Relaxed structures: Cmmm Ta5B6(010) on I41/a CaMoO4(001)

5 cells of Ta5B6(010) on 2 of CaMoO4(001), with [201] along [110]; the film is strained by +4.9% and +0.4% in the plane and −0.9% along its normal. The learned potential PET-MAD placed the film on the substrate, for up to three pairs of terminations. DFT then relaxed up to 6 Å on each side of the interface, with the rest of the substrate held and the rest of the film rigid, and the same atoms of each slab alone.

The interface (60 B, 14 Ca, 14 Mo, 56 O and 50 Ta atoms), relaxed in r2SCAN+rVV10:
194
Lattice="5.2092 5.2092 0 -5.2092 5.2092 0 0 0 56" pbc="T T F"
O -0.882 1.164 7.441
O 0.876 4.057 7.44
O -0.882 6.373 7.441
O 0.876 9.266 7.44
Mo -0.004 0.004 8.415
Mo -0.004 5.213 8.415
Ca 2.602 2.605 8.468
Ca 2.602 7.814 8.468
O -1.286 4.317 9.318
O 3.923 4.317 9.318
O -3.926 6.103 9.319
O 1.283 6.103 9.319
O -1.254 1.758 10.254
O 1.255 3.451 10.256
O -1.254 6.967 10.254
O 1.255 8.66 10.256
Mo 0 2.604 11.196
Ca -2.607 5.21 11.192
Ca 2.603 5.21 11.192
Mo 0 7.814 11.196
O 0.802 1.357 12.168
O -0.803 3.852 12.168
O 0.802 6.566 12.168
O -0.803 9.061 12.168
O -3.404 3.867 13.077
O 1.805 3.866 13.077
O -1.805 6.552 13.077
O 3.404 6.552 13.077
Ca 0 0 14.045
Mo -2.605 2.605 14.045
Mo 2.605 2.605 14.045
Ca 0 5.209 14.045
O 1.343 1.805 15.013
O -1.343 3.404 15.013
O 1.343 7.015 15.013
O -1.343 8.613 15.013
O -3.866 4.41 15.903
O 1.343 4.41 15.903
O -1.343 6.008 15.903
O 3.866 6.008 15.903
Ca 0 2.605 16.871
Mo -2.605 5.209 16.871
Mo 2.605 5.209 16.871
Ca 0 7.814 16.871
O -1.805 3.947 17.839
O 3.404 3.947 17.839
O -3.404 6.471 17.839
O 1.805 6.471 17.839
O -0.799 1.262 18.73
O 0.799 3.947 18.73
O -0.799 6.471 18.73
O 0.799 9.156 18.73
Mo 0 0 19.697
Ca -2.605 2.605 19.697
Ca 2.605 2.605 19.697
Mo 0 5.209 19.697
O -1.262 4.41 20.665
O 3.947 4.41 20.665
O -3.947 6.008 20.665
O 1.262 6.008 20.665
O -1.262 6.981 21.469
O 1.362 8.634 21.52
O -1.307 1.808 21.629
O 1.131 3.393 21.786
Mo 0.07 7.756 22.372
Ca -2.543 5.24 22.472
Mo -0.079 2.482 22.711
Ca 2.667 5.143 22.652
O 0.798 1.119 23.39
O 0.888 6.57 23.402
O -0.642 8.994 23.378
O -0.949 3.661 23.841
O -1.913 6.376 24.37
O 3.597 6.379 24.465
O 1.952 3.831 24.565
Ca 0.069 5.567 25.274
Ca 0.054 10.079 25.331
Mo -2.623 7.641 25.481
Mo -1.861 2.553 25.653
O -3.171 3.794 25.811
O -0.792 7.971 25.964
O 1.076 1.596 26.06
O -0.436 3.578 26.48
O 1.974 6.503 26.509
B -0.962 2.775 27.628
B 1.151 6.793 27.674
B 2.223 3.762 27.778
B -1.926 5.809 27.811
B 0.067 10.006 27.912
Ta -0.922 7.93 27.983
Ta 1.264 1.596 28.111
Ta -3.1 3.839 28.14
Ta 3.258 5.773 28.157
Ta 0.105 4.763 28.32
Ta -0.886 2.716 30.001
Ta 1.215 6.883 30.027
Ta 2.245 3.722 30.086
Ta -1.936 5.84 30.093
Ta 0.154 9.989 30.124
B 1.179 1.656 30.713
B -2.961 3.75 30.698
B 0.171 4.794 30.717
B 3.27 5.825 30.681
B -0.881 7.913 30.732
B -0.376 1.158 31.723
B -1.409 4.258 31.723
B 1.721 5.322 31.715
B -2.448 7.392 31.745
B 0.682 8.418 31.738
Ta 0.665 3.221 32.61
Ta 3.801 4.27 32.633
Ta -3.486 5.306 32.632
Ta -0.36 6.352 32.624
Ta 2.76 7.395 32.608
B -0.364 1.141 33.493
B -1.406 4.267 33.493
B 1.719 5.309 33.493
B -2.448 7.393 33.493
B 0.677 8.434 33.493
B 1.199 1.662 34.473
B -2.968 3.745 34.473
B 0.157 4.787 34.473
B 3.283 5.829 34.473
B -0.884 7.913 34.473
Ta -0.885 2.704 35.171
Ta 2.24 3.746 35.171
Ta -1.927 5.83 35.171
Ta 1.198 6.871 35.171
Ta 0.157 9.997 35.171
Ta 1.199 1.662 36.966
Ta -2.969 3.746 36.966
Ta 0.157 4.788 36.966
Ta 3.283 5.83 36.966
Ta -0.885 7.913 36.966
B -0.886 2.703 37.663
B 2.24 3.745 37.663
B -1.927 5.829 37.663
B 1.198 6.871 37.663
B 0.156 9.996 37.663
B 0.678 3.225 38.754
B 3.804 4.267 38.754
B -3.489 5.309 38.754
B -0.364 6.351 38.754
B 2.762 7.393 38.754
Ta -0.364 1.141 39.45
Ta -1.406 4.267 39.45
Ta 1.719 5.309 39.45
Ta -2.448 7.392 39.45
Ta 0.677 8.434 39.45
Ta 0.677 3.225 41.244
Ta 3.803 4.267 41.244
Ta -3.49 5.309 41.244
Ta -0.364 6.35 41.244
Ta 2.761 7.392 41.244
B -0.365 1.14 41.944
B -1.407 4.266 41.944
B 1.719 5.308 41.944
B -2.449 7.391 41.944
B 0.677 8.433 41.944
B 1.198 1.662 42.924
B -2.969 3.746 42.924
B 0.156 4.788 42.924
B 3.282 5.83 42.924
B -0.885 7.913 42.924
Ta -0.886 2.704 43.807
Ta 2.24 3.746 43.807
Ta -1.927 5.83 43.807
Ta 1.198 6.872 43.807
Ta 0.156 9.997 43.807
B 1.198 1.661 44.673
B -2.969 3.745 44.673
B 0.157 4.787 44.673
B 3.282 5.829 44.673
B -0.885 7.912 44.673
B -0.365 1.139 45.7
B -1.407 4.265 45.7
B 1.718 5.307 45.7
B -2.449 7.39 45.7
B 0.677 8.432 45.7
Ta 0.675 3.224 46.327
Ta 3.8 4.266 46.327
Ta -3.493 5.307 46.327
Ta -0.367 6.349 46.327
Ta 2.758 7.391 46.327
Ta -0.366 1.138 48.22
Ta -1.408 4.264 48.22
Ta 1.717 5.306 48.22
Ta -2.45 7.389 48.22
Ta 0.676 8.431 48.22
B 0.675 3.221 48.579
B 3.801 4.263 48.579
B -3.492 5.305 48.579
B -0.366 6.347 48.579
B 2.759 7.389 48.579

The strained slab of Cmmm Ta5B6(010) alone (60 B and 50 Ta atoms), relaxed in r2SCAN+rVV10:
110
Lattice="5.2092 5.2092 0 -5.2092 5.2092 0 0 0 34.56" pbc="T T F"
B -0.881 2.671 6.851
B 2.245 3.713 6.851
B -1.923 5.796 6.851
B 1.203 6.838 6.851
B 0.161 9.964 6.851
Ta 1.203 1.629 7.252
Ta -2.965 3.713 7.252
Ta 0.161 4.755 7.252
Ta 3.286 5.796 7.252
Ta -0.881 7.88 7.252
Ta -0.881 2.671 9.15
Ta 2.245 3.712 9.15
Ta -1.923 5.796 9.15
Ta 1.203 6.838 9.15
Ta 0.161 9.963 9.15
B 1.203 1.629 9.754
B -2.965 3.712 9.754
B 0.161 4.754 9.754
B 3.286 5.796 9.754
B -0.881 7.88 9.754
B -0.36 1.108 10.801
B -1.402 4.233 10.801
B 1.723 5.275 10.801
B -2.444 7.359 10.801
B 0.681 8.401 10.801
Ta 0.682 3.192 11.689
Ta 3.807 4.233 11.689
Ta -3.486 5.275 11.689
Ta -0.36 6.317 11.689
Ta 2.765 7.359 11.689
B -0.361 1.108 12.562
B -1.402 4.234 12.562
B 1.723 5.276 12.562
B -2.444 7.359 12.562
B 0.681 8.401 12.562
B 1.203 1.628 13.541
B -2.964 3.712 13.541
B 0.161 4.754 13.541
B 3.287 5.796 13.541
B -0.881 7.879 13.541
Ta -0.881 2.671 14.239
Ta 2.244 3.713 14.239
Ta -1.923 5.796 14.239
Ta 1.202 6.838 14.239
Ta 0.16 9.963 14.239
Ta 1.203 1.629 16.034
Ta -2.965 3.712 16.034
Ta 0.161 4.754 16.034
Ta 3.286 5.796 16.034
Ta -0.881 7.88 16.034
B -0.882 2.67 16.731
B 2.244 3.712 16.731
B -1.923 5.795 16.731
B 1.202 6.837 16.731
B 0.16 9.963 16.731
B 0.682 3.192 17.822
B 3.808 4.234 17.822
B -3.485 5.275 17.822
B -0.36 6.317 17.822
B 2.766 7.359 17.822
Ta -0.36 1.108 18.518
Ta -1.402 4.233 18.518
Ta 1.723 5.275 18.518
Ta -2.444 7.359 18.518
Ta 0.681 8.401 18.518
Ta 0.681 3.192 20.312
Ta 3.807 4.233 20.312
Ta -3.486 5.275 20.312
Ta -0.36 6.317 20.312
Ta 2.765 7.359 20.312
B -0.361 1.107 21.012
B -1.403 4.232 21.012
B 1.723 5.274 21.012
B -2.445 7.358 21.012
B 0.681 8.4 21.012
B 1.202 1.629 21.992
B -2.965 3.712 21.992
B 0.16 4.754 21.992
B 3.286 5.796 21.992
B -0.881 7.88 21.992
Ta -0.882 2.671 22.875
Ta 2.244 3.713 22.875
Ta -1.923 5.796 22.875
Ta 1.202 6.838 22.875
Ta 0.16 9.964 22.875
B 1.202 1.628 23.742
B -2.965 3.712 23.742
B 0.161 4.753 23.742
B 3.286 5.795 23.742
B -0.881 7.879 23.742
B -0.361 1.106 24.769
B -1.403 4.231 24.769
B 1.722 5.273 24.769
B -2.445 7.357 24.769
B 0.681 8.399 24.769
Ta 0.678 3.19 25.395
Ta 3.804 4.232 25.395
Ta -3.489 5.274 25.395
Ta -0.363 6.316 25.395
Ta 2.762 7.358 25.395
Ta -0.362 1.105 27.289
Ta -1.404 4.23 27.289
Ta 1.721 5.272 27.289
Ta -2.446 7.356 27.289
Ta 0.68 8.398 27.289
B 0.679 3.188 27.648
B 3.805 4.23 27.648
B -3.488 5.271 27.648
B -0.362 6.313 27.648
B 2.763 7.355 27.648

The interface (60 B, 14 Ca, 14 Mo, 56 O and 50 Ta atoms), relaxed in r2SCAN+rVV10:
194
Lattice="5.2092 5.2092 0 -5.2092 5.2092 0 0 0 56" pbc="T T F"
O -0.882 1.164 7.111
O 0.876 4.057 7.109
O -0.882 6.373 7.111
O 0.876 9.266 7.109
Mo -0.004 0.004 8.084
Ca 2.602 2.605 8.137
Mo -0.004 5.213 8.084
Ca 2.602 7.814 8.137
O -1.286 4.317 8.987
O 3.923 4.317 8.987
O -3.926 6.103 8.988
O 1.283 6.103 8.988
O -1.254 1.758 9.923
O 1.255 3.451 9.926
O -1.254 6.967 9.923
O 1.255 8.66 9.926
Mo 0 2.604 10.865
Ca -2.607 5.21 10.861
Ca 2.603 5.21 10.861
Mo 0 7.814 10.865
O 0.802 1.357 11.837
O -0.803 3.852 11.837
O 0.802 6.566 11.837
O -0.803 9.061 11.837
O -3.404 3.867 12.746
O 1.805 3.866 12.746
O -1.805 6.552 12.746
O 3.404 6.552 12.746
Ca 0 0 13.714
Mo -2.605 2.605 13.714
Mo 2.605 2.605 13.714
Ca 0 5.209 13.714
O 1.343 1.805 14.682
O -1.343 3.404 14.682
O 1.343 7.015 14.682
O -1.343 8.613 14.682
O -3.866 4.41 15.573
O 1.343 4.41 15.573
O -1.343 6.008 15.573
O 3.866 6.008 15.573
Ca 0 2.605 16.541
Mo -2.605 5.209 16.541
Mo 2.605 5.209 16.541
Ca 0 7.814 16.541
O -1.805 3.947 17.508
O 3.404 3.947 17.508
O -3.404 6.471 17.508
O 1.805 6.471 17.508
O -0.799 1.262 18.399
O 0.799 3.947 18.399
O -0.799 6.471 18.399
O 0.799 9.156 18.399
Mo 0 0 19.367
Ca -2.605 2.605 19.367
Ca 2.605 2.605 19.367
Mo 0 5.209 19.367
O -1.262 4.41 20.335
O 3.947 4.41 20.335
O -3.947 6.008 20.335
O 1.262 6.008 20.335
O -1.264 1.815 21.211
O 1.314 3.437 21.192
O 1.266 8.589 21.21
O -1.28 7.008 21.366
Mo 0.045 2.61 22.128
Ca -2.603 5.132 22.176
Ca 2.563 5.25 22.235
Mo -0.025 7.915 22.24
O 0.924 1.418 23.08
O -0.86 9.21 23.059
O -0.599 3.905 23.16
O 0.652 6.693 23.404
O -3.5 3.943 23.924
O 3.291 6.666 23.933
Mo 2.078 7.623 24.836
Ca -0.032 0.295 24.948
O 2.429 4.139 24.954
Ca 0.122 4.441 25.357
O 1.208 2.011 25.878
O -1.318 6.248 25.936
O -0.158 8.729 25.935
Mo -2.027 7.993 25.968
O -2.058 3.063 26.083
O 1.365 6.516 26.348
B 1.055 7.059 27.621
Ta 0.986 1.882 27.816
B -3.227 4.993 27.838
B 4.168 6.056 27.786
B -0.015 4.048 27.887
B -2.163 8.161 27.946
Ta -0.063 9.232 27.97
Ta -1.208 6.029 28.093
Ta -2.006 3.02 28.162
Ta 2.05 5.013 28.191
Ta 0.994 7.112 29.929
Ta -0.044 3.98 30.137
Ta -3.162 5.011 30.121
Ta 4.143 6.08 30.078
Ta -2.139 8.157 30.109
B 2.054 5.065 30.643
B -2.14 2.926 30.689
B -1.077 6.062 30.697
B -0.048 9.182 30.686
B 0.995 1.892 30.787
B 2.541 6.581 31.803
B -0.549 7.623 31.82
B 1.512 3.415 31.884
B -1.61 4.496 31.872
B -4.735 5.54 31.871
Ta -0.58 2.405 32.544
Ta 3.597 4.497 32.528
Ta 0.487 5.541 32.509
Ta -2.64 6.571 32.547
Ta 1.509 8.657 32.516
Ta 1.515 3.451 34.331
Ta -1.611 4.493 34.331
Ta -4.736 5.535 34.331
Ta 2.557 6.577 34.331
Ta -0.569 7.618 34.331
B -0.568 2.41 35.031
B 3.6 4.493 35.031
B 0.474 5.535 35.031
B -2.651 6.577 35.031
B 1.516 8.661 35.031
B -0.048 3.972 36.01
B -3.173 5.014 36.01
B 4.12 6.056 36.01
B 0.994 7.098 36.01
B -2.131 8.139 36.01
Ta 0.994 1.889 36.894
Ta -2.132 2.93 36.894
Ta 2.036 5.014 36.894
Ta -1.09 6.056 36.894
Ta -0.048 9.181 36.894
B -0.048 3.972 37.778
B -3.174 5.014 37.778
B 4.119 6.056 37.778
B 0.994 7.098 37.778
B -2.132 8.139 37.778
B -0.568 2.408 38.757
B 3.599 4.492 38.757
B 0.474 5.534 38.757
B -2.652 6.576 38.757
B 1.515 8.659 38.757
Ta 1.515 3.451 39.456
Ta -1.611 4.493 39.456
Ta -4.736 5.535 39.456
Ta 2.557 6.577 39.456
Ta -0.569 7.618 39.456
Ta -0.569 2.409 41.25
Ta 3.599 4.492 41.25
Ta 0.473 5.534 41.25
Ta -2.652 6.576 41.25
Ta 1.515 8.66 41.25
B 1.516 3.451 41.947
B -1.61 4.493 41.947
B -4.735 5.535 41.947
B 2.557 6.577 41.947
B -0.568 7.619 41.947
B 0.994 1.888 43.039
B -2.132 2.929 43.039
B 2.036 5.013 43.039
B -1.09 6.055 43.039
B -0.048 9.181 43.039
Ta -0.048 3.972 43.734
Ta -3.173 5.014 43.734
Ta 4.12 6.056 43.734
Ta 0.994 7.097 43.734
Ta -2.131 8.139 43.734
Ta 0.996 1.888 45.534
Ta -2.13 2.93 45.534
Ta 2.038 5.013 45.534
Ta -1.088 6.055 45.534
Ta -0.046 9.181 45.534
B -0.046 3.97 46.231
B -3.172 5.012 46.231
B 4.121 6.054 46.231
B 0.996 7.096 46.231
B -2.13 8.137 46.231
B -0.566 2.406 47.186
B 3.601 4.49 47.186
B 0.476 5.532 47.186
B -2.65 6.574 47.186
B 1.518 8.657 47.186
Ta 1.519 3.447 48.155
Ta -1.606 4.489 48.155
Ta -4.732 5.531 48.155
Ta 2.561 6.573 48.155
Ta -0.564 7.615 48.155
B -0.57 2.409 48.867
B 3.598 4.493 48.867
B 0.472 5.535 48.867
B -2.653 6.577 48.867
B 1.514 8.66 48.867

The strained slab of Cmmm Ta5B6(010) alone (60 B and 50 Ta atoms), relaxed in r2SCAN+rVV10:
110
Lattice="5.2092 5.2092 0 -5.2092 5.2092 0 0 0 34.56" pbc="T T F"
B 0.001 3.963 6.703
B -3.124 5.005 6.703
B 4.169 6.047 6.703
B 1.043 7.088 6.703
B -2.082 8.13 6.703
Ta 1.043 1.879 7.11
Ta -2.082 2.921 7.11
Ta 2.085 5.005 7.11
Ta -1.04 6.046 7.11
Ta 0.001 9.172 7.11
Ta 0.001 3.963 9.009
Ta -3.124 5.005 9.009
Ta 4.169 6.047 9.009
Ta 1.043 7.088 9.009
Ta -2.082 8.13 9.009
B 1.043 1.879 9.615
B -2.082 2.921 9.615
B 2.085 5.005 9.615
B -1.04 6.047 9.615
B 0.001 9.172 9.615
B 1.564 3.443 10.782
B -1.561 4.485 10.782
B -4.687 5.526 10.782
B 2.606 6.568 10.782
B -0.519 7.61 10.782
Ta -0.519 2.401 11.453
Ta 3.648 4.484 11.453
Ta 0.522 5.526 11.453
Ta -2.603 6.568 11.453
Ta 1.564 8.652 11.453
Ta 1.564 3.443 13.258
Ta -1.561 4.484 13.258
Ta -4.687 5.526 13.258
Ta 2.606 6.568 13.258
Ta -0.52 7.61 13.258
B -0.518 2.401 13.957
B 3.649 4.485 13.957
B 0.523 5.527 13.957
B -2.602 6.569 13.957
B 1.565 8.652 13.957
B 0.001 3.964 14.937
B -3.124 5.005 14.937
B 4.169 6.047 14.937
B 1.043 7.089 14.937
B -2.082 8.131 14.937
Ta 1.043 1.88 15.82
Ta -2.083 2.922 15.82
Ta 2.085 5.006 15.82
Ta -1.041 6.047 15.82
Ta 0.001 9.173 15.82
B 0.001 3.964 16.705
B -3.124 5.005 16.705
B 4.168 6.047 16.705
B 1.043 7.089 16.705
B -2.083 8.131 16.705
B -0.519 2.4 17.684
B 3.648 4.484 17.684
B 0.523 5.525 17.684
B -2.603 6.567 17.684
B 1.565 8.651 17.684
Ta 1.564 3.443 18.383
Ta -1.561 4.484 18.383
Ta -4.687 5.526 18.383
Ta 2.606 6.568 18.383
Ta -0.52 7.61 18.383
Ta -0.52 2.4 20.177
Ta 3.648 4.484 20.177
Ta 0.522 5.526 20.177
Ta -2.603 6.568 20.177
Ta 1.564 8.651 20.177
B 1.565 3.443 20.874
B -1.561 4.485 20.874
B -4.686 5.527 20.874
B 2.607 6.568 20.874
B -0.519 7.61 20.874
B 1.043 1.879 21.966
B -2.083 2.921 21.966
B 2.085 5.005 21.966
B -1.041 6.047 21.966
B 0.001 9.172 21.966
Ta 0.001 3.964 22.661
Ta -3.124 5.005 22.661
Ta 4.169 6.047 22.661
Ta 1.043 7.089 22.661
Ta -2.082 8.131 22.661
Ta 1.045 1.879 24.461
Ta -2.08 2.921 24.461
Ta 2.087 5.005 24.461
Ta -1.039 6.047 24.461
Ta 0.003 9.172 24.461
B 0.003 3.962 25.158
B -3.123 5.003 25.158
B 4.17 6.045 25.158
B 1.045 7.087 25.158
B -2.081 8.129 25.158
B -0.517 2.398 26.113
B 3.65 4.482 26.113
B 0.525 5.523 26.113
B -2.6 6.565 26.113
B 1.567 8.649 26.113
Ta 1.568 3.439 27.082
Ta -1.557 4.481 27.082
Ta -4.683 5.523 27.082
Ta 2.61 6.565 27.082
Ta -0.515 7.606 27.082
B -0.52 2.401 27.794
B 3.647 4.485 27.794
B 0.521 5.527 27.794
B -2.604 6.568 27.794
B 1.563 8.652 27.794

The interface (60 B, 14 Ca, 14 Mo, 56 O and 50 Ta atoms), relaxed in r2SCAN+rVV10:
194
Lattice="5.2092 5.2092 0 -5.2092 5.2092 0 0 0 56" pbc="T T F"
O -0.882 1.164 7.344
O 0.876 4.057 7.342
O -0.882 6.373 7.344
O 0.876 9.266 7.342
Mo -0.004 0.004 8.317
Mo -0.004 5.213 8.317
Ca 2.602 2.605 8.37
Ca 2.602 7.814 8.37
O -1.286 4.317 9.22
O 3.923 4.317 9.22
O -3.926 6.103 9.221
O 1.283 6.103 9.221
O -1.254 1.758 10.156
O 1.255 3.451 10.159
O -1.254 6.967 10.156
O 1.255 8.66 10.159
Mo 0 2.604 11.098
Ca -2.607 5.21 11.094
Ca 2.603 5.21 11.094
Mo 0 7.814 11.098
O 0.802 1.357 12.07
O -0.803 3.852 12.07
O 0.802 6.566 12.07
O -0.803 9.061 12.07
O -3.404 3.867 12.979
O 1.805 3.866 12.979
O -1.805 6.552 12.979
O 3.404 6.552 12.979
Ca 0 0 13.947
Mo -2.605 2.605 13.947
Mo 2.605 2.605 13.947
Ca 0 5.209 13.947
O 1.343 1.805 14.915
O -1.343 3.404 14.915
O 1.343 7.015 14.915
O -1.343 8.613 14.915
O -3.866 4.41 15.806
O 1.343 4.41 15.806
O -1.343 6.008 15.806
O 3.866 6.008 15.806
Ca 0 2.605 16.774
Mo -2.605 5.209 16.774
Mo 2.605 5.209 16.774
Ca 0 7.814 16.774
O -1.805 3.947 17.741
O 3.404 3.947 17.741
O -3.404 6.471 17.741
O 1.805 6.471 17.741
O -0.799 1.262 18.632
O 0.799 3.947 18.632
O -0.799 6.471 18.632
O 0.799 9.156 18.632
Mo 0 0 19.6
Ca -2.605 2.605 19.6
Ca 2.605 2.605 19.6
Mo 0 5.209 19.6
O -1.262 4.41 20.568
O 3.947 4.41 20.568
O -3.947 6.008 20.568
O 1.262 6.008 20.568
O 1.292 3.432 21.413
O -1.291 6.984 21.414
O -1.223 1.784 21.483
O 1.223 8.633 21.487
Mo 0.048 2.633 22.392
Ca -2.603 5.139 22.45
Ca 2.607 5.273 22.448
Mo -0.045 7.777 22.394
O -0.796 3.862 23.303
O 0.8 6.546 23.302
O 0.912 1.456 23.465
O -0.912 8.949 23.474
O 1.727 4.035 24.217
O -1.721 6.374 24.218
O -3.301 3.909 24.496
O 3.309 6.498 24.49
Mo -2.59 7.816 24.84
Ca -5.203 5.211 25.201
Ca 0.003 5.201 25.166
Mo 2.61 7.807 25.526
O -0.973 3.225 26.139
O 0.989 7.169 26.139
O 1.485 1.896 26.215
O -1.458 8.522 26.218
B 1.115 2.026 27.538
B -1.097 8.341 27.541
B -3.215 4.247 27.628
B 3.234 6.146 27.628
B 0.012 5.193 27.761
Ta -1.061 3.149 28.253
Ta 1.076 7.242 28.253
Ta 2.043 4.243 28.505
Ta -2.017 6.152 28.506
Ta 0.011 10.405 28.515
B 1.079 2.081 29.245
B -1.057 8.317 29.247
B -3.146 4.122 29.323
B 3.167 6.272 29.323
B 0.012 5.197 29.404
B -0.5 1.573 30.264
B -1.558 4.656 30.306
B 1.581 5.739 30.305
B -2.594 7.801 30.275
B 0.523 8.82 30.266
Ta -2.593 2.593 31.003
Ta 0.526 3.618 31.003
Ta 3.652 4.668 31.012
Ta -3.631 5.726 31.01
Ta -0.505 6.776 31.002
Ta -0.51 1.55 32.805
Ta -1.552 4.676 32.805
Ta 1.574 5.718 32.805
Ta -2.593 7.801 32.805
Ta 0.532 8.843 32.805
B 0.531 3.634 33.502
B 3.657 4.676 33.502
B -3.636 5.717 33.502
B -0.51 6.759 33.502
B 2.615 7.801 33.502
B -1.031 3.113 34.593
B 2.095 4.155 34.593
B -5.198 5.197 34.593
B -2.072 6.239 34.593
B 1.053 7.281 34.593
Ta 1.053 2.071 35.289
Ta -3.115 4.155 35.289
Ta 0.011 5.197 35.289
Ta 3.136 6.239 35.289
Ta -1.031 8.322 35.289
Ta -1.031 3.113 37.084
Ta 2.094 4.155 37.084
Ta -2.073 6.239 37.084
Ta 1.053 7.281 37.084
Ta 0.011 10.406 37.084
B 1.052 2.07 37.783
B -3.115 4.154 37.783
B 0.01 5.196 37.783
B 3.136 6.238 37.783
B -1.032 8.321 37.783
B -0.51 1.55 38.763
B -1.552 4.676 38.763
B 1.573 5.718 38.763
B -2.594 7.802 38.763
B 0.531 8.843 38.763
Ta 0.531 3.635 39.646
Ta 3.657 4.676 39.646
Ta -3.636 5.718 39.646
Ta -0.51 6.76 39.646
Ta 2.615 7.802 39.646
B -0.51 1.551 40.53
B -1.552 4.676 40.53
B 1.573 5.718 40.53
B -2.594 7.802 40.53
B 0.531 8.844 40.53
B 1.053 2.071 41.51
B -3.114 4.155 41.51
B 0.012 5.197 41.51
B 3.137 6.238 41.51
B -1.03 8.322 41.51
Ta -1.031 3.113 42.208
Ta 2.094 4.155 42.208
Ta -2.073 6.239 42.208
Ta 1.052 7.281 42.208
Ta 0.011 10.406 42.208
Ta 1.054 2.069 44.001
Ta -3.114 4.153 44.001
Ta 0.012 5.195 44.001
Ta 3.137 6.236 44.001
Ta -1.03 8.32 44.001
B -1.03 3.11 44.679
B 2.095 4.152 44.679
B -2.072 6.236 44.679
B 1.053 7.277 44.679
B 0.011 10.403 44.679
B 0.531 3.631 45.809
B 3.657 4.672 45.809
B -3.636 5.714 45.809
B -0.511 6.756 45.809
B 2.615 7.798 45.809
Ta -0.512 1.547 46.436
Ta -1.554 4.672 46.436
Ta 1.572 5.714 46.436
Ta -2.595 7.798 46.436
Ta 0.53 8.839 46.436
Ta 0.531 3.629 48.343
Ta 3.657 4.671 48.343
Ta -3.636 5.713 48.343
Ta -0.511 6.755 48.343
Ta 2.615 7.796 48.343
B -0.51 1.545 48.698
B -1.552 4.67 48.698
B 1.573 5.712 48.698
B -2.594 7.796 48.698
B 0.531 8.837 48.698

The strained slab of Cmmm Ta5B6(010) alone (60 B and 50 Ta atoms), relaxed in r2SCAN+rVV10:
110
Lattice="5.2092 5.2092 0 -5.2092 5.2092 0 0 0 34.56" pbc="T T F"
B 1.057 2.066 6.751
B -3.111 4.149 6.751
B 0.015 5.191 6.751
B 3.141 6.233 6.751
B -1.026 8.316 6.751
Ta -1.028 3.105 7.485
Ta 2.097 4.149 7.485
Ta -2.069 6.233 7.485
Ta 1.055 7.275 7.485
Ta 0.014 10.4 7.486
B 1.056 2.065 8.437
B -3.111 4.149 8.437
B 0.014 5.191 8.437
B 3.139 6.232 8.437
B -1.028 8.316 8.437
B -0.507 1.544 9.397
B -1.548 4.67 9.397
B 1.577 5.712 9.397
B -2.59 7.796 9.397
B 0.536 8.838 9.398
Ta 0.536 3.628 10.106
Ta 3.661 4.67 10.107
Ta -3.631 5.712 10.107
Ta -0.506 6.754 10.107
Ta 2.619 7.796 10.106
Ta -0.506 1.545 11.9
Ta -1.548 4.67 11.9
Ta 1.577 5.712 11.9
Ta -2.59 7.796 11.9
Ta 0.536 8.838 11.9
B 0.535 3.628 12.598
B 3.66 4.67 12.598
B -3.633 5.712 12.598
B -0.507 6.753 12.598
B 2.618 7.795 12.598
B -1.027 3.108 13.689
B 2.098 4.15 13.689
B -2.069 6.233 13.689
B 1.056 7.275 13.689
B 0.015 10.401 13.689
Ta 1.056 2.066 14.384
Ta -3.112 4.149 14.384
Ta 0.014 5.191 14.384
Ta 3.139 6.233 14.384
Ta -1.028 8.317 14.384
Ta -1.028 3.108 16.179
Ta 2.098 4.149 16.179
Ta -2.07 6.233 16.179
Ta 1.056 7.275 16.179
Ta 0.014 10.4 16.179
B 1.056 2.065 16.879
B -3.112 4.148 16.879
B 0.014 5.19 16.879
B 3.139 6.232 16.879
B -1.028 8.316 16.879
B -0.507 1.545 17.859
B -1.549 4.67 17.859
B 1.577 5.712 17.859
B -2.591 7.796 17.859
B 0.535 8.838 17.859
Ta 0.535 3.629 18.742
Ta 3.66 4.671 18.742
Ta -3.633 5.713 18.742
Ta -0.507 6.755 18.742
Ta 2.618 7.796 18.742
B -0.507 1.545 19.626
B -1.549 4.671 19.626
B 1.577 5.713 19.626
B -2.591 7.796 19.626
B 0.535 8.838 19.626
B 1.057 2.066 20.605
B -3.111 4.149 20.605
B 0.015 5.191 20.605
B 3.14 6.233 20.605
B -1.027 8.316 20.605
Ta -1.028 3.108 21.304
Ta 2.098 4.149 21.304
Ta -2.07 6.233 21.304
Ta 1.056 7.275 21.304
Ta 0.014 10.4 21.304
Ta 1.057 2.063 23.097
Ta -3.11 4.147 23.097
Ta 0.015 5.189 23.097
Ta 3.141 6.231 23.097
Ta -1.027 8.315 23.097
B -1.027 3.105 23.774
B 2.099 4.146 23.774
B -2.069 6.23 23.774
B 1.057 7.272 23.774
B 0.015 10.397 23.774
B 0.535 3.625 24.904
B 3.66 4.667 24.904
B -3.633 5.709 24.904
B -0.507 6.75 24.904
B 2.618 7.792 24.904
Ta -0.508 1.541 25.532
Ta -1.55 4.667 25.532
Ta 1.575 5.708 25.532
Ta -2.592 7.792 25.532
Ta 0.533 8.834 25.532
Ta 0.535 3.624 27.439
Ta 3.66 4.665 27.439
Ta -3.633 5.707 27.439
Ta -0.507 6.749 27.439
Ta 2.618 7.791 27.439
B -0.507 1.539 27.793
B -1.549 4.665 27.793
B 1.577 5.706 27.793
B -2.591 7.79 27.793
B 0.535 8.832 27.793
